Relaxed structures: Fm-3m Rh2P(110) on Im-3m W(110)

2 cells of Rh2P(110) on 6 of W(110), with [001] along [1-1-1]; the film is strained by −0.5% and −0.5% in the plane and +0.6% along its normal. The learned potential PET-MAD placed the film on the substrate, for up to three pairs of terminations. DFT then relaxed up to 6 Å on each side of the interface, with the rest of the substrate held and the rest of the film rigid, and the same atoms of each slab alone.

The interface (12 P, 24 Rh and 36 W atoms), relaxed in r2SCAN+rVV10:
72
Lattice="-5.4713 0 0 0 -7.7376 0 0 0 36" pbc="T T F"
W -4.559 -6.445 6.515
W -1.823 -6.445 6.515
W -5.47 -3.866 6.515
W -2.735 -3.866 6.515
W -3.647 -1.287 6.515
W -0.911 -1.287 6.515
W -5.47 -7.736 8.666
W -2.734 -7.736 8.666
W -3.646 -5.157 8.666
W -0.911 -5.157 8.666
W -4.558 -2.578 8.666
W -1.823 -2.578 8.666
W -4.559 -6.448 10.894
W -1.824 -6.448 10.894
W -2.736 -3.869 10.894
W 0 -3.869 10.894
W -3.647 -1.29 10.894
W -0.912 -1.29 10.894
W -3.646 -5.163 13.126
W -0.908 -5.165 13.127
W -4.562 -2.575 13.127
W -1.828 -2.573 13.127
W -5.47 -0.001 13.13
W -2.738 0.001 13.13
W -5.466 -3.863 15.333
W -2.742 -3.875 15.333
W -1.833 -6.452 15.373
W -4.567 -6.444 15.383
W -3.641 -1.294 15.383
W -0.904 -1.286 15.373
W -0.987 -5.126 17.528
W -1.75 -2.612 17.528
W -2.729 -7.714 17.634
W -3.74 -5.178 17.575
W -4.468 -2.56 17.575
W -0.007 -0.024 17.634
Rh -5.296 -5.866 19.761
Rh -2.596 -5.823 19.814
P -1.368 -3.87 19.784
Rh -2.913 -1.874 19.761
Rh -0.142 -1.917 19.814
P -1.369 -0.001 19.839
Rh -5.47 -3.89 21.73
Rh -2.738 -3.849 21.73
Rh -5.465 -7.736 21.785
P -4.063 -5.798 21.806
P -4.146 -1.942 21.806
Rh -2.744 -0.004 21.785
Rh -5.46 -5.798 23.727
Rh -2.721 -5.792 23.727
P -1.369 -3.87 23.709
Rh -2.749 -1.942 23.727
Rh -0.017 -1.948 23.727
P -1.369 -0.001 23.721
P -4.105 -5.802 25.674
Rh -2.734 -3.869 25.681
Rh -0.005 -3.87 25.681
P -4.105 -1.933 25.674
Rh -2.734 -0.001 25.681
Rh -0.005 -0.001 25.681
Rh -2.733 -5.805 27.6
Rh -0.006 -5.805 27.601
P -1.369 -3.869 27.644
Rh -2.733 -1.936 27.6
Rh -0.006 -1.936 27.601
P -1.369 0 27.644
P -4.106 -5.805 29.495
Rh -2.734 -3.87 29.524
Rh -0.003 -3.872 29.523
P -4.106 -1.936 29.495
Rh -2.734 -0.002 29.524
Rh -0.003 -0.003 29.523

The strained slab of Fm-3m Rh2P(110) alone (12 P and 24 Rh atoms), relaxed in r2SCAN+rVV10:
36
Lattice="-5.4713 0 0 0 -7.7376 0 0 0 23.04" pbc="T T F"
Rh -5.464 -5.805 6.673
Rh -2.749 -5.805 6.673
P -1.371 -3.87 6.692
Rh -5.464 -1.936 6.673
Rh -2.749 -1.936 6.673
P -1.371 -0.002 6.692
P -4.106 -5.804 8.573
Rh -2.739 -3.87 8.601
Rh -0.002 -3.87 8.601
P -4.106 -1.936 8.573
Rh -2.739 -0.002 8.601
Rh -0.002 -0.001 8.601
Rh -5.468 -5.805 10.541
Rh -2.745 -5.804 10.541
P -1.371 -3.87 10.541
Rh -5.468 -1.936 10.541
Rh -2.745 -1.936 10.541
P -1.371 -0.001 10.541
P -4.106 -5.802 12.486
Rh -2.735 -3.87 12.493
Rh -0.006 -3.87 12.493
P -4.106 -1.933 12.486
Rh -2.735 -0.001 12.493
Rh -0.006 -0.001 12.493
Rh -2.735 -5.805 14.413
Rh -0.007 -5.805 14.413
Rh -2.735 -1.936 14.413
Rh -0.007 -1.937 14.413
P -1.371 -3.869 14.456
P -1.371 0 14.456
P -4.107 -5.805 16.308
Rh -2.735 -3.87 16.336
Rh -0.005 -3.872 16.335
P -4.107 -1.936 16.308
Rh -2.735 -0.002 16.336
Rh -0.005 -0.003 16.335
